Relaxed point defects in SrSmAlO4 (Cmcm)

Each is one defect in a periodic cell, named by the atoms that it adds and removes. Nearby atoms may have rearranged, and its site needn't be the most stable one. Unless it was free, the lattice is the bulk crystal's, which may come from another functional.

Al in place of one O atom (Al13O47Sm12Sr12, charge -1), loosely relaxed in r2SCAN:
84
Lattice="0 0 -10.4806 7.855 6.1892 -5.2403 7.855 -6.1892 -5.2403" pbc="T T T"
Sr 13.116 -1.257 -17.078
Sm 10.456 1.411 -17.059
Al 10.478 -3.136 -17.048
O 10.5 -0.936 -16.983
O 13.169 1.179 -17.032
O 9.162 -3.053 -15.745
O 11.779 2.985 -15.748
O 9.172 3.076 -15.736
Sm 7.769 4.664 -14.574
Sm 10.482 -1.36 -14.476
Al 7.764 -2.816 -14.45
O 8.11 -1.054 -14.375
O 13.116 -1.123 -14.432
O 10.468 0.997 -14.363
Sr 7.857 1.297 -14.408
Sr 13.085 1.296 -14.375
Al 10.507 3.121 -14.422
Al 8.165 -5.223 -14.124
O 9.004 -3.467 -13.174
O 11.713 -3.051 -13.159
O 6.427 -2.788 -13.156
O 11.769 3.011 -13.072
O 6.521 3.113 -13.105
O 9.133 3.177 -13.135
O 2.73 1.164 -11.851
Al 10.438 -3.254 -11.83
Al 5.227 -3.102 -11.799
Sr 2.583 -1.26 -11.751
Sr 7.842 -1.275 -11.79
Sr 13.048 -1.278 -11.812
O 10.402 -0.984 -11.835
O 7.893 1.15 -11.845
O 13.215 1.169 -11.77
Sm 5.235 1.408 -11.849
Sm 10.405 1.411 -11.819
Al 7.833 3.099 -11.761
O 5.173 -0.923 -11.657
Sm 7.73 -4.944 -11.486
O 7.796 5.068 -11.387
O 9.143 -3.156 -10.517
O 6.539 -3.055 -10.463
O 11.748 -3.072 -10.509
O 6.51 2.981 -10.479
O 9.177 3.01 -10.488
O 3.957 3.113 -10.52
O 11.752 3.076 -10.493
O 13.078 -1.151 -9.256
Sr 2.912 1.217 -9.258
Al 7.863 -2.967 -9.165
Sm 5.211 -1.399 -9.18
Sm 10.48 -1.394 -9.232
O 2.943 -1.217 -9.223
O 7.989 -1.118 -9.211
Sr 7.847 1.273 -9.185
Sr 13.03 1.312 -9.165
Al 10.447 3.121 -9.184
Al 5.24 3.186 -9.19
O 7.858 -5.288 -9.054
O 5.306 0.933 -9.067
O 10.472 0.95 -9.136
Sm 7.845 4.755 -9.12
O 9.175 -3.077 -7.88
O 6.544 -3.018 -7.879
O 11.761 -3.031 -7.895
O 6.502 3.072 -7.868
O 9.146 3.079 -7.88
O 11.734 3.104 -7.85
Sm 7.84 -4.808 -6.587
Al 5.228 -3.106 -6.553
Sr 7.875 -1.252 -6.594
Sr 2.528 -1.242 -6.64
O 5.173 -0.957 -6.551
O 7.916 1.131 -6.57
Sm 5.197 1.368 -6.596
Al 7.83 3.022 -6.584
O 7.789 5.085 -6.569
O 2.826 1.114 -6.505
O 6.495 -2.857 -5.256
O 6.486 2.974 -5.285
Sm 5.057 -1.372 -3.978
Al 5.198 3.135 -3.961
O 2.618 -1.15 -3.945
O 5.209 0.978 -3.855
Sr 2.614 1.286 -3.923

Al in place of one O atom (Al13O47Sm12Sr12, charge -3), loosely relaxed in r2SCAN:
84
Lattice="0 0 -10.4806 7.855 6.1892 -5.2403 7.855 -6.1892 -5.2403" pbc="T T T"
Sr 13.155 -1.246 -17.111
Sm 10.508 1.392 -17.102
Al 10.472 -3.131 -17.044
O 10.538 -0.923 -17.049
O 13.072 1.163 -17.046
O 9.225 2.985 -15.773
O 9.218 -2.931 -15.749
O 11.8 3.005 -15.742
Sm 7.839 4.492 -14.568
Sm 10.501 -1.387 -14.463
O 7.856 -1.045 -14.466
Al 7.854 -2.927 -14.382
O 13.125 -1.137 -14.435
Sr 7.857 1.274 -14.415
Sr 13.123 1.28 -14.406
Al 10.532 3.09 -14.425
Al 7.863 -5.383 -14.305
O 10.485 0.98 -14.317
O 11.796 -3.037 -13.106
O 6.46 -2.801 -13.088
O 9.249 -2.798 -13.089
O 6.525 3.111 -13.109
O 9.178 3.124 -13.113
O 11.793 3.059 -13.093
Al 5.247 -3.14 -11.791
Al 10.46 -3.144 -11.792
Sr 2.596 -1.265 -11.756
Sr 7.855 -1.257 -11.767
Sr 13.107 -1.268 -11.76
O 2.635 1.16 -11.815
O 7.864 1.15 -11.843
O 13.09 1.16 -11.814
Sm 5.219 1.407 -11.807
Sm 10.483 1.409 -11.807
Al 7.854 3.071 -11.759
Sm 7.847 -4.945 -11.676
O 5.175 -0.886 -11.61
O 10.534 -0.884 -11.605
O 7.85 5.065 -11.413
O 6.546 -3.095 -10.469
O 9.16 -3.101 -10.472
O 6.517 2.989 -10.49
O 9.192 2.994 -10.489
O 3.951 3.107 -10.5
O 11.759 3.104 -10.5
Al 7.855 -2.975 -9.17
Sm 5.202 -1.376 -9.186
Sm 10.509 -1.376 -9.187
O 2.867 -1.216 -9.234
O 12.864 -1.222 -9.236
O 7.862 -1.11 -9.2
Sr 2.721 1.275 -9.184
Sr 7.857 1.269 -9.189
Sr 12.994 1.275 -9.183
Al 5.246 3.161 -9.187
Al 10.465 3.162 -9.186
O 7.855 -5.294 -9.057
O 5.24 0.973 -9.091
O 10.472 0.973 -9.089
Sm 7.854 4.772 -9.13
O 6.537 -3.044 -7.879
O 9.171 -3.049 -7.878
O 6.532 3.042 -7.896
O 9.177 3.049 -7.896
Sm 7.849 -4.835 -6.567
Al 5.236 -3.129 -6.563
Sr 7.855 -1.269 -6.572
Sr 2.549 -1.243 -6.632
O 5.171 -0.925 -6.569
O 7.868 1.119 -6.593
O 2.65 1.163 -6.567
Sm 5.192 1.39 -6.624
Al 7.854 3.003 -6.621
O 7.847 4.992 -6.645
O 6.492 -2.929 -5.267
O 3.905 3.009 -5.261
O 6.479 2.97 -5.297
Sm 5.206 -1.387 -3.98
O 2.591 -1.136 -3.954
Sr 2.584 1.279 -3.926
Al 5.174 3.08 -3.946
O 5.22 0.98 -3.836
O 3.913 -3.038 -2.624
O 3.913 3.065 -2.615

Al in place of one O atom (Al13O47Sm12Sr12, charge +2, atomic moments summing to 0.5 μB), loosely relaxed in r2SCAN:
84
Lattice="0 0 -10.4806 7.855 6.1892 -5.2403 7.855 -6.1892 -5.2403" pbc="T T T"
Al 10.446 -3.183 -17.023
Sr 13.095 -1.297 -17.036
O 13.118 1.148 -17.046
Sm 10.425 1.4 -17.027
O 10.414 -1.072 -16.827
O 9.163 3.106 -15.726
O 11.766 3.062 -15.725
O 9.025 -3.384 -15.593
Al 7.811 -4.819 -15.003
O 7.634 -0.988 -14.557
Sr 13.066 1.285 -14.452
Sm 10.648 -1.346 -14.428
O 13.016 -1.166 -14.436
Sr 7.86 1.315 -14.428
Al 10.498 3.138 -14.405
O 10.488 0.983 -14.346
Sm 7.876 4.627 -14.345
Al 7.85 -2.651 -14.247
O 3.923 -3.072 -13.084
O 6.542 -2.962 -13.062
O 9.198 -2.798 -13.101
O 6.545 3.1 -13.111
O 9.179 3.071 -13.099
O 2.5 1.132 -11.904
O 12.972 1.104 -11.872
Al 5.226 -3.132 -11.78
Al 10.468 -3.081 -11.79
Sr 2.607 -1.28 -11.78
Sr 13.126 -1.283 -11.777
O 7.792 1.152 -11.81
Sm 5.256 1.4 -11.829
Sm 10.524 1.382 -11.819
Al 7.861 3.014 -11.786
O 7.857 5.17 -11.842
Sm 7.857 -4.8 -11.682
Sr 7.832 -1.194 -11.705
O 5.197 -0.928 -11.687
O 10.528 -0.946 -11.648
O 6.535 -3.08 -10.456
O 9.144 -3.028 -10.465
O 3.905 2.989 -10.478
O 11.812 3.049 -10.459
O 6.53 3.078 -10.488
O 9.191 3.052 -10.491
O 7.857 -5.361 -9.34
Al 7.839 -2.855 -9.195
Sm 5.21 -1.387 -9.191
Sm 10.547 -1.405 -9.207
O 13.025 -1.16 -9.166
O 2.603 -1.143 -9.165
O 7.734 -1.065 -9.154
Sr 7.865 1.285 -9.171
Al 5.235 3.098 -9.166
Al 10.484 3.155 -9.165
Sm 7.867 4.687 -9.232
O 5.236 0.958 -9.058
Sr 2.773 1.25 -9.101
Sr 12.891 1.24 -9.086
O 10.46 0.916 -9.041
O 11.765 -3.091 -7.85
O 3.956 -3.043 -7.861
O 9.156 -3.024 -7.893
O 9.191 3.046 -7.877
O 6.537 3.052 -7.881
O 6.571 -3.128 -7.848
O 3.937 3.091 -7.841
Sm 7.952 -4.953 -7.131
O 7.867 5.106 -6.849
Sr 2.623 -1.282 -6.553
Sr 7.84 -1.277 -6.559
O 7.848 1.15 -6.552
O 2.447 1.19 -6.596
Sm 5.327 1.406 -6.552
Al 7.866 3.089 -6.596
Al 5.256 -3.238 -6.536
O 5.293 -1.021 -6.384
O 3.943 3.033 -5.26
O 6.563 3.125 -5.243
O 6.642 -3.477 -5.124
O 2.639 -1.139 -3.957
Sr 2.654 1.294 -4.007
Sm 5.147 -1.328 -3.943
O 5.218 1.016 -3.873
Al 5.22 3.118 -3.931

Al in place of one O atom (Al13O47Sm12Sr12, charge +4, atomic moments summing to 0.4 μB), loosely relaxed in r2SCAN:
84
Lattice="0 0 -10.4806 7.855 6.1892 -5.2403 7.855 -6.1892 -5.2403" pbc="T T T"
O 11.671 3.143 -18.229
Al 10.558 -2.998 -17.076
Sr 13.146 -1.259 -17.054
O 13.131 1.196 -16.971
O 10.508 -0.992 -16.933
Sm 10.455 1.379 -16.944
O 9.163 -3.124 -15.741
O 9.17 3.073 -15.694
Sm 10.48 -1.349 -14.483
O 10.521 1 -14.48
Al 7.841 -2.873 -14.408
O 13.148 -1.162 -14.444
O 8.047 -1.099 -14.379
Sr 7.881 1.23 -14.398
Sr 13.128 1.284 -14.386
Al 10.544 3.022 -14.359
Sm 8.035 4.523 -14.245
O 11.687 -3.101 -13.198
O 9.049 -3.347 -13.122
O 6.497 -3.033 -13.109
O 6.576 3.071 -13.112
O 11.825 2.949 -13.003
O 9.213 2.987 -13.036
Sr 12.904 -1.471 -11.992
O 2.669 1.226 -11.902
Al 10.427 -3.228 -11.842
Sr 7.847 -1.261 -11.804
O 5.197 -0.968 -11.805
O 10.44 -0.969 -11.826
O 7.907 1.107 -11.756
Sm 5.193 1.382 -11.797
O 7.877 5.261 -11.817
Al 5.212 -3.03 -11.728
Sr 2.569 -1.248 -11.721
Sm 10.42 1.392 -11.685
Al 7.851 2.936 -11.749
Sm 7.752 -4.759 -11.647
O 13.355 1.034 -11.575
O 9.148 -3.103 -10.524
O 11.795 -3.048 -10.52
Al 14.367 0.084 -10.5
O 3.964 3.084 -10.536
O 6.545 3.063 -10.498
O 3.955 -3.05 -10.407
O 6.536 -3.027 -10.448
O 9.146 3.13 -10.445
O 11.782 3.083 -10.419
O 13.47 -0.906 -9.375
Sm 10.424 -1.381 -9.283
Sm 7.778 4.77 -9.261
O 7.888 -5.23 -9.173
Al 7.853 -2.903 -9.213
O 7.906 -1.087 -9.198
Sr 2.639 1.274 -9.228
Sr 7.852 1.282 -9.152
Al 5.225 3.08 -9.218
Sm 5.19 -1.383 -9.125
O 2.616 -1.192 -9.071
O 5.202 0.981 -9.15
O 10.437 0.97 -9.145
Al 10.411 3.244 -9.116
Sr 12.847 1.492 -8.92
O 11.839 -2.903 -7.955
O 9.238 -2.96 -7.943
O 6.586 -3.069 -7.845
O 6.502 3.059 -7.842
O 9.061 3.283 -7.839
Sm 8.096 -4.557 -6.818
Sr 7.874 -1.238 -6.552
O 5.237 -1.014 -6.568
O 7.997 1.103 -6.573
Sm 5.152 1.331 -6.611
Al 5.276 -3.071 -6.479
Sr 2.624 -1.29 -6.516
O 2.771 1.114 -6.545
Al 7.833 2.904 -6.54
O 7.767 5.487 -6.187
O 6.555 3.016 -5.261
O 6.565 -3.044 -5.188
Sr 2.637 1.309 -3.978
Al 5.27 2.988 -3.98
Sm 5.119 -1.333 -3.872
O 2.718 -1.093 -3.921
O 5.22 1.019 -3.887

Al in place of one O atom (Al13O47Sm12Sr12, charge -2, atomic moments summing to 0.4 μB), relaxed in r2SCAN:
84
Lattice="0 0 -10.4806 7.855 6.1892 -5.2403 7.855 -6.1892 -5.2403" pbc="T T T"
Sr 13.15 -1.257 -17.09
O 13.135 1.165 -17.053
Sm 10.496 1.396 -17.101
Al 10.47 -3.128 -17.042
O 10.537 -0.92 -17.047
O 9.22 2.987 -15.77
O 9.212 -2.936 -15.748
O 11.799 3.002 -15.742
Sm 7.851 4.444 -14.551
Sm 10.499 -1.387 -14.457
O 7.863 -1.046 -14.458
Al 7.849 -2.915 -14.395
O 13.112 -1.142 -14.432
Sr 7.856 1.265 -14.414
Sr 13.117 1.279 -14.406
Al 10.531 3.077 -14.421
Al 7.862 -5.378 -14.331
O 10.489 0.981 -14.317
O 11.791 -3.049 -13.102
O 6.469 -2.819 -13.093
O 9.235 -2.834 -13.091
O 6.528 3.102 -13.104
O 9.179 3.109 -13.106
O 11.796 3.06 -13.094
Al 5.249 -3.132 -11.793
Al 10.46 -3.135 -11.793
Sr 2.591 -1.271 -11.764
Sr 7.854 -1.252 -11.773
Sr 13.114 -1.272 -11.766
O 7.865 1.148 -11.835
O 2.605 1.159 -11.812
O 13.124 1.16 -11.811
Sm 5.22 1.403 -11.795
Sm 10.478 1.403 -11.795
Al 7.854 3.065 -11.754
Sm 7.85 -4.879 -11.618
O 5.172 -0.9 -11.622
O 10.532 -0.901 -11.623
O 7.849 5.076 -11.431
O 6.549 -3.084 -10.465
O 9.157 -3.094 -10.467
O 6.516 2.994 -10.487
O 9.191 3 -10.485
O 3.945 3.099 -10.499
O 11.762 3.094 -10.5
Al 7.855 -2.941 -9.167
Sm 5.188 -1.372 -9.191
Sm 10.52 -1.372 -9.193
O 2.818 -1.212 -9.222
O 12.91 -1.21 -9.221
O 7.864 -1.097 -9.191
Sr 2.712 1.283 -9.184
Sr 7.856 1.271 -9.191
Sr 13.004 1.286 -9.184
Al 5.238 3.155 -9.186
Al 10.471 3.155 -9.186
O 7.856 -5.302 -9.084
O 5.222 0.97 -9.105
O 10.488 0.97 -9.104
Sm 7.853 4.758 -9.144
O 9.167 -3.05 -7.878
O 6.541 -3.043 -7.879
O 6.527 3.035 -7.896
O 9.181 3.042 -7.896
O 7.849 4.997 -6.66
Sm 7.849 -4.803 -6.629
Al 5.237 -3.125 -6.562
Sr 2.553 -1.255 -6.613
Sr 7.855 -1.26 -6.567
O 5.168 -0.92 -6.572
O 7.868 1.124 -6.592
O 2.602 1.165 -6.57
Sm 5.199 1.395 -6.621
Al 7.854 3.008 -6.627
O 6.491 -2.921 -5.267
O 3.907 3.013 -5.258
O 6.485 2.979 -5.293
Sm 5.201 -1.385 -3.977
O 2.606 -1.141 -3.952
Sr 2.593 1.279 -3.925
Al 5.178 3.076 -3.94
O 5.218 0.983 -3.838
O 3.916 -3.054 -2.62
O 3.911 3.068 -2.615

Al in place of one Sr atom (Al13O48Sm12Sr11, charge +1), loosely relaxed in r2SCAN:
84
Lattice="0 0 -10.4806 7.855 6.1892 -5.2403 7.855 -6.1892 -5.2403" pbc="T T T"
Al 10.456 -3.134 -17.047
Sr 13.101 -1.286 -16.999
O 10.485 -0.975 -16.987
O 13.138 1.166 -17.042
Sm 10.506 1.394 -16.979
O 9.155 -3.083 -15.715
O 11.741 3.023 -15.725
O 9.156 3.367 -15.678
O 7.84 -5.16 -14.371
Al 7.854 -3.204 -14.412
Sm 10.498 -1.51 -14.434
O 13.207 -1.232 -14.422
O 7.929 -0.918 -14.423
Al 8.318 0.818 -14.425
O 10.159 0.91 -14.405
Sr 13.101 1.288 -14.422
Al 10.461 3.342 -14.417
Sm 7.737 4.788 -14.418
O 9.16 -3.056 -13.118
O 11.783 -3.086 -13.101
O 6.555 -3.012 -13.119
O 11.745 3.035 -13.111
O 6.491 3.206 -13.11
O 9.16 3.372 -13.142
O 8.013 1.141 -12.57
Sm 5.151 1.399 -11.941
Sm 10.499 1.402 -11.873
Al 7.856 2.982 -11.933
Al 5.229 -3.101 -11.793
Al 10.453 -3.128 -11.786
Sr 2.599 -1.261 -11.835
Sr 7.863 -1.257 -11.837
Sr 13.1 -1.283 -11.823
O 5.235 -0.958 -11.768
O 10.477 -0.958 -11.781
O 2.631 1.155 -11.827
O 13.133 1.164 -11.809
Sm 7.806 -4.796 -11.725
O 7.821 5.262 -11.633
O 6.574 2.848 -10.562
O 9.145 2.872 -10.562
O 6.527 -3.052 -10.477
O 9.132 -3.088 -10.492
O 11.75 -3.077 -10.476
O 3.937 3.069 -10.491
Al 7.84 -2.96 -9.177
Sm 10.498 -1.365 -9.188
Sm 5.211 -1.327 -9.183
O 7.892 -1.086 -9.183
O 13.025 -1.094 -9.18
O 2.884 -1.045 -9.179
Sr 2.63 1.28 -9.176
Sr 7.862 1.274 -9.161
Sr 13.068 1.3 -9.176
Al 5.274 2.988 -9.172
Al 10.446 3.052 -9.171
Sm 7.827 4.79 -9.171
O 7.81 -5.22 -9.147
O 5.234 0.989 -9.1
O 10.499 0.981 -9.12
O 9.137 -3.07 -7.864
O 11.748 -3.064 -7.879
O 6.524 -3.034 -7.874
O 6.583 2.895 -7.79
O 9.145 2.905 -7.783
O 7.823 5.267 -6.676
Sm 7.809 -4.797 -6.64
Al 5.228 -3.109 -6.556
Sr 2.594 -1.26 -6.505
Sr 7.862 -1.268 -6.509
O 5.229 -0.971 -6.513
O 2.638 1.158 -6.547
Sm 5.146 1.399 -6.441
Al 7.859 2.995 -6.413
O 8.025 1.138 -5.806
O 3.918 -3.08 -5.243
O 6.559 -3.041 -5.232
O 6.492 3.189 -5.238
Sm 5.245 -1.39 -3.953
O 2.424 -1.222 -3.94
O 5.139 0.968 -3.914
Sr 2.557 1.28 -3.942
Al 5.214 3.183 -3.938
O 3.93 -3.048 -2.631
